Relaxed surfaces of Mo2LiYO8 (I-4)

Miller indices refer to the conventional cell with roughly a = 5.2 Å, c = 11.2 Å. A slab's termination, or an adsorbate's site, needn't be the most stable one. Unless it was free, the lattice is the bulk crystal's, which may come from another functional.

A (112) slab (4 Li, 8 Mo, 32 O and 4 Y atoms), relaxed in r2SCAN with the first 22 atoms held:
48
Lattice="6.6168 0 0 0 7.2608 0 0 0 27.9026" pbc="T T F"
O 5.543 1.496 11.71
O 3.342 3.294 11.652
O 2.992 0.337 12.186
Li 0.641 0 12.433
Mo 3.949 1.815 12.433
Mo 0.641 3.63 12.433
Y 3.949 5.446 12.433
O 1.64 5.077 12.699
O 5.644 3.956 13.103
O 1.283 2.184 13.243
O 5.239 6.935 13.72
O 3.921 2.134 14.182
O 3.551 5.127 14.745
O 1.35 6.924 14.687
O 1 3.967 15.221
Mo 5.266 0 15.468
Y 1.958 1.815 15.468
Li 5.266 3.63 15.468
Mo 1.958 5.446 15.468
O 6.265 1.446 15.734
O 3.652 0.325 16.138
O 5.908 5.815 16.278
O 2.587 7.118 7.669
O 5.468 6.904 8.575
O 5.135 3.878 8.948
O 1.039 5.18 8.883
Mo 2.677 7.255 9.346
Mo 6.024 5.415 9.38
Y 5.872 1.753 9.511
O 3.689 1.479 9.639
Li 3.123 3.873 9.656
O 1.081 0.535 9.966
O 3.366 5.773 10.171
O 0.586 3.266 10.702
O 5.927 5.756 11.146
O 3.214 3.34 16.783
O 1.901 5.785 17.205
O 1.598 1.353 17.785
O 5.99 3.252 17.783
Li 3.527 0.54 18.266
O 5.663 0.223 18.375
Y 6.504 5.315 18.375
Mo 0.022 1.738 18.56
Mo 3.251 3.699 18.554
O 4.346 5.049 18.967
O 1.638 4.113 19.204
O 3.81 2.251 19.323
O 0.267 1.9 20.221

A (100) slab (4 Li, 8 Mo, 32 O and 4 Y atoms), relaxed in r2SCAN with the first 16 atoms held:
48
Lattice="5.1342 0 0 0 11.0638 0 0 0 25.5434" pbc="T T F"
Mo 0 0 11.488
Y 2.567 2.766 11.488
Li 0 5.532 11.488
Mo 2.567 8.298 11.488
O 3.882 0.981 12.281
O 1.296 7.362 12.308
O 0.792 10.083 12.741
O 4.314 3.702 12.784
O 1.775 4.551 12.803
O 3.387 9.234 12.759
O 1.271 1.83 13.235
O 3.82 6.513 13.263
Li 2.567 0 14.055
Mo 0 2.766 14.055
Mo 2.567 5.532 14.055
Y 0 8.298 14.055
O 1.844 4.651 7.751
O 4.357 4.209 7.88
O 0.836 1.832 7.996
O 3.732 6.902 8.069
Mo 2.755 5.561 8.848
Mo 5.022 2.973 8.907
Li 2.197 0.969 8.974
Y 5.133 8.115 9.192
O 3.648 1.981 9.611
O 1.413 6.583 9.621
O 1.829 9.224 10.17
O 4.424 10.048 10.2
O 0.839 3.629 10.284
O 3.397 4.664 10.281
O 1.247 0.967 10.695
O 3.902 7.332 10.776
O 3.799 1.8 14.767
O 1.32 6.499 14.849
O 3.278 4.516 15.343
O 1.728 9.161 15.259
O 4.304 10.196 15.262
O 0.739 3.692 15.374
O 1.154 1.052 15.923
O 4.053 7.513 15.933
Y 2.569 2.583 16.351
Li 0.37 6.501 16.569
Mo 2.68 8.505 16.636
Mo 4.946 0.029 16.695
O 3.969 1.37 17.474
O 1.731 7.364 17.547
O 3.344 9.741 17.663
O 0.723 10.183 17.793

A (123) slab (6 Li, 12 Mo, 48 O and 6 Y atoms), relaxed in r2SCAN with the first 32 atoms held:
72
Lattice="6.6168 0 0 -1.9919 11.3063 0 0 0 28.8252" pbc="T T F"
O 4.907 2.186 12.071
Mo 3.949 0.696 12.23
O 0.263 9.76 12.159
O 0.668 6.724 12.364
O 1.986 4.231 12.579
Mo -1.351 10.253 12.717
O 2.356 1.197 12.84
O 4.267 8.789 12.849
Y 1.958 8.505 13.205
O 2.565 10.787 13.379
O 4.624 4.435 13.498
Li 5.266 6.756 13.692
O 2.915 6.498 14.02
O 0.263 2.766 14.108
Mo 1.958 5.008 14.179
O -1.324 11.036 14.313
O -0.006 8.543 14.528
Mo 5.266 3.259 14.666
O 4.267 1.795 14.798
O 0.364 5.509 14.79
Y 1.958 1.511 15.154
O 2.565 3.793 15.328
O 2.632 8.747 15.447
Li 3.274 11.068 15.641
O 0.923 10.81 15.969
O 4.888 7.078 16.057
Mo -0.034 9.32 16.128
O 5.293 4.042 16.262
O -0.006 1.548 16.478
Mo 3.274 7.571 16.616
O 2.275 6.107 16.747
O -1.628 9.821 16.739
O 2.635 2.454 7.095
O 4.477 0.61 8.096
Mo 2.971 1.552 8.472
O 3.614 7.131 8.599
O 1.447 0.608 8.835
Y 4.098 11.213 9.413
O -0.003 7.011 9.623
O 3.301 2.719 9.79
O 4.896 9.224 9.916
Mo 3.882 7.705 10.158
Li 0.41 8.891 10.222
O 2.22 5.44 10.26
O 1.977 11.298 10.609
Mo 0.595 5.865 10.782
O 2.336 8.359 10.814
O -0.382 4.337 10.858
Y 3.954 4.251 11.268
O 4.525 6.444 11.284
O -0.009 0.139 11.556
Li 0.401 2.86 12.117
Y -0.094 5.805 17.184
O 0.562 8.092 17.293
O 2.576 1.779 17.4
Li 3.209 3.641 17.535
Mo -0.1 2.356 18.093
O 0.8 3.912 18.083
O 3.281 8.452 18.148
O 2.853 11.235 18.148
O 4.872 2.719 18.494
Mo 3.242 0.583 18.617
O 4.999 6.185 18.712
O 0.278 10.347 18.745
Y 4.676 10.236 18.979
Li 1.474 8.369 19.098
O 0.493 1.168 19.276
O 2.361 6.895 20.022
O 3.339 1.179 20.185
Mo 4.117 6.929 20.167
O 4.716 8.644 20.416
O 4.537 6.029 21.526

A (114) slab (5 Li, 10 Mo, 40 O and 5 Y atoms), relaxed in r2SCAN with the first 28 atoms held:
60
Lattice="7.2608 0 0 3.6304 9.1281 0 0 0 28.4981" pbc="T T F"
O 5.127 0.088 12.048
O 7.586 1.485 12.05
O 2.184 4.671 12.09
O 6.924 6.116 12.056
O 5.077 4.153 12.485
O 5.765 8.681 12.456
Mo 5.446 6.937 12.607
Y 9.076 6.937 12.607
Li 3.63 0.929 13.707
Mo 7.261 0.929 13.707
O 10.566 8.313 13.803
O 7.597 3.736 13.869
O 5.127 6.329 14.248
O 5.815 1.783 14.29
O 3.294 3.229 14.256
O 7.586 7.725 14.25
O 1.446 1.265 14.685
O 9.395 5.793 14.656
Mo 1.815 4.05 14.807
Y 5.446 4.05 14.807
Li 3.63 7.17 15.907
Mo 7.261 7.17 15.907
O 6.935 5.425 16.003
O 3.967 0.848 16.069
O 1.496 3.441 16.448
O 6.924 0.341 16.456
O 3.956 4.838 16.451
O 5.815 8.023 16.491
O 7.628 6.77 7.775
O 3.99 0.38 9.433
Mo 7.353 6.533 9.423
O 7.146 4.827 9.645
O 7.013 0.129 9.687
Li 3.603 6.66 9.773
O 3.782 4.588 9.868
O 5.786 7.45 9.911
O 8.887 7.043 10.318
Y 1.872 0.459 10.397
Mo 5.451 0.719 10.382
O 5.577 2.443 10.457
O 3.005 2.163 11.32
Li 6.736 3.918 11.305
Mo 3.603 3.854 11.41
O 3.943 6.667 11.721
Y 1.909 1.232 16.86
Mo 5.463 1.122 17.05
O 5.911 2.845 16.99
O 8.629 7.469 17.001
Li 6.759 4.396 17.82
O 3.865 7.128 17.983
Mo 3.584 4.326 18.118
O 3.342 2.567 18.167
O 5.329 0.46 18.69
O 1.506 0.341 18.896
O 2.143 5.157 18.862
O 5.028 4.695 19.013
Y 9.076 7.321 19.155
Mo 5.018 7.744 19.2
O 6.736 7.154 19.384
O 3.868 7.586 20.527
